Relaxed surfaces of Li3Eu3Te2O12 (Ia-3d)

Miller indices refer to the conventional cell with roughly a = 12.7 Å. A slab's termination, or an adsorbate's site, needn't be the most stable one. Unless it was free, the lattice is the bulk crystal's, which may come from another functional.

A (110) slab (12 Eu, 12 Li, 48 O and 8 Te atoms, net moment 68 μB), relaxed in r2SCAN with the first 32 atoms held:
80
Lattice="10.7705 0 0 -3.5902 10.1545 0 0 0 24.2541" pbc="T T F"
O 6.718 3.656 10.619
O 5.847 6.499 10.619
Li 4.488 0.635 11.028
Eu 4.488 4.443 11.028
Eu 8.078 5.712 11.028
Li -2.693 9.52 11.028
O 3.399 2.195 11.105
O -1.604 7.96 11.105
O 8.785 1.825 11.318
O 3.781 8.329 11.318
O 6.321 0.954 11.427
O 6.244 9.2 11.427
O 2.257 4.404 11.914
O -0.462 5.751 11.914
Te 1.795 2.539 12.127
Te 7.18 2.539 12.127
Te 0 7.616 12.127
Te 5.385 7.616 12.127
O 1.333 0.674 12.34
O 0.462 9.481 12.34
O 8.039 4.123 12.827
O 4.526 6.032 12.827
O 5.576 3.252 12.936
O 6.99 6.903 12.936
O 0.191 2.882 13.149
O 1.604 7.272 13.149
Eu 9.873 0.635 13.226
Li -0.898 4.443 13.226
Li 2.693 5.712 13.226
Eu 2.693 9.52 13.226
O 7.642 1.421 13.636
O 4.923 8.733 13.636
Te 10.376 0.017 7.555
Te -1.597 5.231 7.779
O -0.153 6.395 7.873
O 1.281 3.614 8.031
O 6.596 0.715 8.296
O 5.785 8.801 8.307
O 2.792 9.589 8.375
O 9.524 1.338 8.532
O 7.945 6.432 8.523
O -2.392 10.021 8.537
Li 6.15 7.049 8.824
Eu 2.727 2.04 8.881
O 4.437 3.308 8.937
Eu -0.579 8.472 8.945
Li 6.038 2.559 9.149
O 3.863 0.189 9.198
O -1.287 4.412 9.432
O 3.085 5.692 9.727
Li -0.876 2.585 9.927
Eu 1.092 5.074 9.91
Eu 4.514 10.15 9.989
Li 2.755 7.41 10.158
O 0.918 2.674 10.427
O 0.916 7.489 10.422
O 2.711 2.412 13.832
O -0.877 7.751 13.828
Li 4.55 2.332 14.096
Eu 6.309 5.073 14.265
Li -2.671 7.662 14.327
Eu -0.703 10.151 14.344
O 4.881 0.615 14.527
O -3.082 9.49 14.822
O 2.068 5.266 15.056
Li 4.242 7.636 15.105
Eu 1.216 3.395 15.31
O 2.642 8.386 15.317
Li 7.945 1.972 15.43
Eu 0.932 7.117 15.373
O 9.74 1.355 15.731
O -0.597 4.944 15.717
O 7.729 6.415 15.722
O 7.58 3.724 15.947
O 4.587 4.511 15.879
O 4.801 5.793 15.958
O -0.514 8.692 16.223
O 1.642 1.318 16.381
Te 0.198 0.153 16.475
Te 8.581 5.095 16.7

A (110) slab with OH added as an adsorbate (12 Eu, 1 H, 12 Li, 49 O and 8 Te atoms, net moment 69 μB), relaxed in r2SCAN with the first 42 atoms held:
82
Lattice="10.7705 0 0 -3.5902 10.1545 0 0 0 24.2541" pbc="T T F"
Te 10.376 0.017 6.305
Te -1.597 5.231 6.529
O -0.153 6.395 6.623
O 1.281 3.614 6.781
O 6.596 0.715 7.046
O 5.785 8.801 7.057
O 2.792 9.589 7.125
O 9.524 1.338 7.282
O 7.945 6.432 7.273
O -2.392 10.021 7.287
Eu 2.727 2.04 7.631
Li 6.15 7.049 7.574
O 4.437 3.308 7.687
Eu -0.579 8.472 7.695
O 3.863 0.189 7.948
Li 6.038 2.559 7.899
O -1.287 4.412 8.182
O 3.085 5.692 8.477
Li -0.876 2.585 8.677
Eu 1.092 5.074 8.66
Eu 4.514 10.15 8.739
Li 2.755 7.41 8.908
O 0.918 2.674 9.177
O 0.916 7.489 9.172
O 6.718 3.656 9.369
O 5.847 6.499 9.369
Li 4.488 0.635 9.778
Eu 4.488 4.443 9.778
Eu 8.078 5.712 9.778
Li -2.693 9.52 9.778
O 3.399 2.195 9.855
O -1.604 7.96 9.855
O 8.785 1.825 10.068
O 3.781 8.329 10.068
O 6.321 0.954 10.177
O 6.244 9.2 10.177
O 2.257 4.404 10.664
O -0.462 5.751 10.664
Te 1.795 2.539 10.877
Te 7.18 2.539 10.877
Te 0 7.616 10.877
Te 5.385 7.616 10.877
O 1.3 0.689 11.083
O 0.434 9.465 11.059
O 8.087 4.121 11.575
O 5.621 3.285 11.724
O 4.526 6.098 11.732
O 7.025 6.889 11.659
Li -0.848 4.363 11.791
O 1.588 7.259 11.854
Eu 9.866 0.662 12.006
O 0.227 2.903 11.988
Li 2.584 5.666 12.018
Eu 2.629 9.491 12.169
O 7.659 1.485 12.426
O 5.012 8.679 12.44
O 2.716 2.394 12.58
O -0.869 7.751 12.585
Li 4.567 2.342 12.889
Eu 6.397 5.081 13.03
Li -2.685 7.695 13.009
Eu 2.832 0.016 13.099
O 4.829 0.596 13.342
Li 4.157 7.368 13.65
O -3.112 9.498 13.595
O 1.988 5.217 13.78
Eu 1.188 3.348 14.127
Eu 0.895 7.078 14.15
O 2.636 8.267 14.069
Li 8.054 2.069 14.173
O 9.835 1.479 14.389
O 4.613 4.36 14.523
O 7.869 6.483 14.576
O 7.64 3.785 14.723
O 4.828 5.624 14.734
O -0.502 4.98 14.9
O 1.662 1.268 15.159
O -0.49 8.77 15.171
Te 0.156 0.179 15.253
H -2.178 7.832 15.354
Te 8.561 5.104 15.64
O -1.744 8.557 15.875

A (110) slab with OH added as an adsorbate (12 Eu, 1 H, 12 Li, 49 O and 8 Te atoms, net moment 69 μB), relaxed in r2SCAN with the first 42 atoms held:
82
Lattice="10.7705 0 0 -3.5902 10.1545 0 0 0 24.2541" pbc="T T F"
Te 10.376 0.017 6.305
Te -1.597 5.231 6.529
O -0.153 6.395 6.623
O 1.281 3.614 6.781
O 6.596 0.715 7.046
O 5.785 8.801 7.057
O 2.792 9.589 7.125
O 9.524 1.338 7.282
O 7.945 6.432 7.273
O -2.392 10.021 7.287
Eu 2.727 2.04 7.631
Li 6.15 7.049 7.574
O 4.437 3.308 7.687
Eu -0.579 8.472 7.695
O 3.863 0.189 7.948
Li 6.038 2.559 7.899
O -1.287 4.412 8.182
O 3.085 5.692 8.477
Li -0.876 2.585 8.677
Eu 1.092 5.074 8.66
Eu 4.514 10.15 8.739
Li 2.755 7.41 8.908
O 0.918 2.674 9.177
O 0.916 7.489 9.172
O 6.718 3.656 9.369
O 5.847 6.499 9.369
Li 4.488 0.635 9.778
Eu 4.488 4.443 9.778
Eu 8.078 5.712 9.778
Li -2.693 9.52 9.778
O 3.399 2.195 9.855
O -1.604 7.96 9.855
O 8.785 1.825 10.068
O 3.781 8.329 10.068
O 6.321 0.954 10.177
O 6.244 9.2 10.177
O 2.257 4.404 10.664
O -0.462 5.751 10.664
Te 1.795 2.539 10.877
Te 7.18 2.539 10.877
Te 0 7.616 10.877
Te 5.385 7.616 10.877
O 1.295 0.69 11.075
O 0.439 9.475 11.06
O 8.084 4.115 11.579
O 5.613 3.244 11.735
O 4.522 6.102 11.742
O 7.019 6.883 11.659
Li -0.849 4.368 11.816
O 1.576 7.269 11.867
Eu 9.844 0.647 12.003
O 0.245 2.905 12.021
Li 2.591 5.693 12.01
Eu 2.642 9.491 12.188
O 7.651 1.48 12.434
O 5.02 8.683 12.434
O 2.748 2.388 12.57
O -0.887 7.769 12.576
Eu 2.781 0.015 12.976
Li 4.607 2.292 12.976
Eu 6.39 5.052 13.03
Li -2.691 7.653 13.064
O 4.803 0.507 13.521
Li 4.181 7.295 13.613
O -3.081 9.478 13.592
O 2.072 5.308 13.815
O 2.721 8.256 14.029
Eu 1.258 3.422 14.119
Li 8.002 2.026 14.213
Eu 0.885 7.121 14.174
O 9.741 1.348 14.493
O 4.617 4.247 14.503
O 7.795 6.424 14.493
O 7.651 3.749 14.75
O -0.506 4.989 14.808
O 4.82 5.504 14.759
O -0.493 8.8 15.031
O 1.647 1.311 15.116
H 1.083 9.846 15.055
Te 0.197 0.156 15.238
Te 8.563 5.135 15.583
O 0.679 9.212 15.733

A (110) slab with OH added as an adsorbate (12 Eu, 1 H, 12 Li, 49 O and 8 Te atoms, net moment 69 μB), relaxed in r2SCAN with the first 42 atoms held:
82
Lattice="10.7705 0 0 -3.5902 10.1545 0 0 0 24.2541" pbc="T T F"
Te 10.376 0.017 6.305
Te -1.597 5.231 6.529
O -0.153 6.395 6.623
O 1.281 3.614 6.781
O 6.596 0.715 7.046
O 5.785 8.801 7.057
O 2.792 9.589 7.125
O 9.524 1.338 7.282
O 7.945 6.432 7.273
O -2.392 10.021 7.287
Eu 2.727 2.04 7.631
Li 6.15 7.049 7.574
O 4.437 3.308 7.687
Eu -0.579 8.472 7.695
O 3.863 0.189 7.948
Li 6.038 2.559 7.899
O -1.287 4.412 8.182
O 3.085 5.692 8.477
Li -0.876 2.585 8.677
Eu 1.092 5.074 8.66
Eu 4.514 10.15 8.739
Li 2.755 7.41 8.908
O 0.918 2.674 9.177
O 0.916 7.489 9.172
O 6.718 3.656 9.369
O 5.847 6.499 9.369
Li 4.488 0.635 9.778
Eu 4.488 4.443 9.778
Eu 8.078 5.712 9.778
Li -2.693 9.52 9.778
O 3.399 2.195 9.855
O -1.604 7.96 9.855
O 8.785 1.825 10.068
O 3.781 8.329 10.068
O 6.321 0.954 10.177
O 6.244 9.2 10.177
O 2.257 4.404 10.664
O -0.462 5.751 10.664
Te 1.795 2.539 10.877
Te 7.18 2.539 10.877
Te 0 7.616 10.877
Te 5.385 7.616 10.877
O 1.287 0.703 11.081
O 0.428 9.471 11.055
O 8.08 4.123 11.573
O 5.611 3.272 11.701
O 7 6.871 11.67
Li -0.86 4.378 11.842
O 4.488 6.107 11.755
Li 2.49 5.721 11.915
O 1.57 7.318 11.913
Eu 9.866 0.673 12.006
O 0.256 2.932 12.037
Eu 2.646 9.513 12.11
O 7.65 1.488 12.419
O 5.032 8.754 12.398
O -0.923 7.735 12.541
O 2.749 2.413 12.57
Li 4.596 2.32 12.889
Eu 6.389 5.029 13.026
Li -2.702 7.661 13.088
Eu -0.73 10.131 13.143
O 4.887 0.567 13.327
O -3.075 9.491 13.56
O 2.096 5.426 13.817
Li 3.646 6.519 13.754
H 4.506 9.008 14.01
Eu 1.338 3.46 14.101
O 2.841 8.176 14.137
Eu 0.657 7.125 14.222
Li 7.871 1.856 14.274
O 4.588 4.035 14.436
O 9.659 1.23 14.511
O 7.778 6.36 14.488
O 3.741 9.216 14.604
O 7.656 3.677 14.706
O -0.513 4.964 14.752
O 4.824 5.266 14.806
O -0.463 8.712 14.968
O 1.591 1.345 15.102
Te 0.197 0.115 15.232
Te 8.556 5.057 15.555

A (110) slab (12 Eu, 12 Li, 48 O and 8 Te atoms, net moment 68 μB), relaxed in r2SCAN with the first 42 atoms held:
80
Lattice="10.7705 0 0 -3.5902 10.1545 0 0 0 24.2541" pbc="T T F"
Te 10.376 0.017 6.305
Te -1.597 5.231 6.529
O -0.153 6.395 6.623
O 1.281 3.614 6.781
O 6.596 0.715 7.046
O 5.785 8.801 7.057
O 2.792 9.589 7.125
O 9.524 1.338 7.282
O 7.945 6.432 7.273
O -2.392 10.021 7.287
Eu 2.727 2.04 7.631
Li 6.15 7.049 7.574
O 4.437 3.308 7.687
Eu -0.579 8.472 7.695
O 3.863 0.189 7.948
Li 6.038 2.559 7.899
O -1.287 4.412 8.182
O 3.085 5.692 8.477
Li -0.876 2.585 8.677
Eu 1.092 5.074 8.66
Eu 4.514 10.15 8.739
Li 2.755 7.41 8.908
O 0.918 2.674 9.177
O 0.916 7.489 9.172
O 6.718 3.656 9.369
O 5.847 6.499 9.369
Li 4.488 0.635 9.778
Eu 4.488 4.443 9.778
Eu 8.078 5.712 9.778
Li -2.693 9.52 9.778
O 3.399 2.195 9.855
O -1.604 7.96 9.855
O 8.785 1.825 10.068
O 3.781 8.329 10.068
O 6.321 0.954 10.177
O 6.244 9.2 10.177
O 2.257 4.404 10.664
O -0.462 5.751 10.664
Te 1.795 2.539 10.877
Te 7.18 2.539 10.877
Te 0 7.616 10.877
Te 5.385 7.616 10.877
O 1.297 0.694 11.074
O 0.437 9.466 11.061
O 8.084 4.122 11.573
O 5.616 3.277 11.712
O 4.521 6.096 11.726
O 7.022 6.891 11.653
Li -0.856 4.377 11.832
O 1.585 7.264 11.859
Eu 9.859 0.659 11.996
O 0.228 2.902 12.01
Li 2.592 5.684 12.004
Eu 2.636 9.497 12.177
O 7.666 1.489 12.43
O 5.005 8.675 12.442
O 2.721 2.405 12.575
O -0.878 7.748 12.581
Li 4.568 2.363 12.897
Eu 6.384 5.069 13.029
Eu 2.854 0.008 13.082
Li -2.681 7.673 13.059
O 4.845 0.624 13.34
O -3.08 9.501 13.542
Li 4.133 7.349 13.661
O 2.033 5.26 13.786
Eu 1.23 3.389 14.118
Eu 0.871 7.09 14.147
O 2.631 8.292 14.089
Li 7.999 2.026 14.22
O 9.753 1.34 14.496
O 4.599 4.285 14.495
O 7.777 6.439 14.482
O 7.649 3.763 14.747
O 4.804 5.544 14.742
O -0.517 4.993 14.773
O -0.571 8.705 14.98
O 1.647 1.292 15.131
Te 0.205 0.12 15.216
Te 8.561 5.156 15.567

A (110) slab (12 Eu, 12 Li, 48 O and 8 Te atoms, net moment 68 μB), relaxed in HSE06+D4 with the first 42 atoms held:
80
Lattice="10.7705 0 0 -3.5902 10.1545 0 0 0 24.2541" pbc="T T F"
Te 10.376 0.017 6.305
Te -1.597 5.231 6.529
O -0.153 6.395 6.623
O 1.281 3.614 6.781
O 6.596 0.715 7.046
O 5.785 8.801 7.057
O 2.792 9.589 7.125
O 9.524 1.338 7.282
O 7.945 6.432 7.273
O -2.392 10.021 7.287
Eu 2.727 2.04 7.631
Li 6.15 7.049 7.574
O 4.437 3.308 7.687
Eu -0.579 8.472 7.695
O 3.863 0.189 7.948
Li 6.038 2.559 7.899
O -1.287 4.412 8.182
O 3.085 5.692 8.477
Li -0.876 2.585 8.677
Eu 1.092 5.074 8.66
Eu 4.514 10.15 8.739
Li 2.755 7.41 8.908
O 0.918 2.674 9.177
O 0.916 7.489 9.172
O 6.718 3.656 9.369
O 5.847 6.499 9.369
Li 4.488 0.635 9.778
Eu 4.488 4.443 9.778
Eu 8.078 5.712 9.778
Li -2.693 9.52 9.778
O 3.399 2.195 9.855
O -1.604 7.96 9.855
O 8.785 1.825 10.068
O 3.781 8.329 10.068
O 6.321 0.954 10.177
O 6.244 9.2 10.177
O 2.257 4.404 10.664
O -0.462 5.751 10.664
Te 1.795 2.539 10.877
Te 7.18 2.539 10.877
Te 0 7.616 10.877
Te 5.385 7.616 10.877
O 0.427 9.454 11.047
O 1.277 0.702 11.072
O 8.084 4.134 11.534
O 7.027 6.882 11.624
O 5.642 3.279 11.736
O 4.548 6.097 11.709
Li -0.855 4.357 11.775
O 1.579 7.266 11.843
Eu 9.857 0.646 11.964
O 0.216 2.888 11.99
Li 2.602 5.683 12.006
Eu 2.624 9.494 12.196
O 7.701 1.49 12.404
O 5.027 8.691 12.421
O 2.698 2.397 12.572
O -0.859 7.759 12.571
Li 4.558 2.337 12.859
Eu 2.862 0.015 13.011
Eu 6.364 5.087 13.008
Li -2.662 7.669 13.008
O 4.835 0.618 13.289
O -3.091 9.499 13.463
O 2 5.221 13.753
Li 4.183 7.446 13.757
Eu 1.191 3.395 14.057
Eu 0.93 7.095 14.104
O 2.638 8.296 14.068
Li 8.02 2.028 14.178
O 9.761 1.301 14.423
O 7.802 6.412 14.39
O 4.653 4.45 14.528
O 7.647 3.762 14.67
O 4.869 5.722 14.694
O -0.525 4.958 14.759
O -0.723 8.695 14.975
Te 0.232 0.1 15.14
O 1.641 1.294 15.059
Te 8.55 5.145 15.5

A (110) slab with OH added as an adsorbate (12 Eu, 1 H, 12 Li, 49 O and 8 Te atoms, net moment 69 μB), relaxed in HSE06+D4 with the first 42 atoms held:
82
Lattice="10.7705 0 0 -3.5902 10.1545 0 0 0 24.2541" pbc="T T F"
Te 10.376 0.017 6.305
Te -1.597 5.231 6.529
O -0.153 6.395 6.623
O 1.281 3.614 6.781
O 6.596 0.715 7.046
O 5.785 8.801 7.057
O 2.792 9.589 7.125
O 9.524 1.338 7.282
O 7.945 6.432 7.273
O -2.392 10.021 7.287
Eu 2.727 2.04 7.631
Li 6.15 7.049 7.574
O 4.437 3.308 7.687
Eu -0.579 8.472 7.695
O 3.863 0.189 7.948
Li 6.038 2.559 7.899
O -1.287 4.412 8.182
O 3.085 5.692 8.477
Li -0.876 2.585 8.677
Eu 1.092 5.074 8.66
Eu 4.514 10.15 8.739
Li 2.755 7.41 8.908
O 0.918 2.674 9.177
O 0.916 7.489 9.172
O 6.718 3.656 9.369
O 5.847 6.499 9.369
Li 4.488 0.635 9.778
Eu 4.488 4.443 9.778
Eu 8.078 5.712 9.778
Li -2.693 9.52 9.778
O 3.399 2.195 9.855
O -1.604 7.96 9.855
O 8.785 1.825 10.068
O 3.781 8.329 10.068
O 6.321 0.954 10.177
O 6.244 9.2 10.177
O 2.257 4.404 10.664
O -0.462 5.751 10.664
Te 1.795 2.539 10.877
Te 7.18 2.539 10.877
Te 0 7.616 10.877
Te 5.385 7.616 10.877
O 0.427 9.465 11.045
O 1.266 0.702 11.068
O 8.082 4.13 11.538
O 7.023 6.87 11.623
O 5.637 3.249 11.749
O 4.544 6.107 11.725
Li -0.852 4.362 11.792
O 1.57 7.28 11.849
Eu 9.848 0.639 11.977
O 0.233 2.896 12.003
Li 2.593 5.71 12.007
Eu 2.634 9.486 12.203
O 7.688 1.482 12.404
O 5.048 8.698 12.413
O -0.88 7.767 12.548
O 2.725 2.382 12.558
Eu 2.805 0.003 12.949
Li 4.592 2.269 12.918
Eu 6.369 5.066 13.013
Li -2.671 7.652 13.019
O 4.797 0.523 13.438
O -3.075 9.486 13.504
Li 4.199 7.362 13.681
O 2.041 5.281 13.783
O 2.729 8.284 14.004
Eu 1.255 3.451 14.059
Li 8.003 2.016 14.179
Eu 0.94 7.171 14.154
O 9.705 1.259 14.41
O 7.804 6.396 14.396
O 4.656 4.364 14.503
O 7.649 3.749 14.663
O -0.519 4.951 14.738
O 4.866 5.631 14.706
O -0.585 8.796 14.962
O 1.592 1.342 15.055
Te 0.209 0.128 15.159
H 1.038 9.776 15.156
Te 8.564 5.124 15.494
O 0.577 9.129 15.744
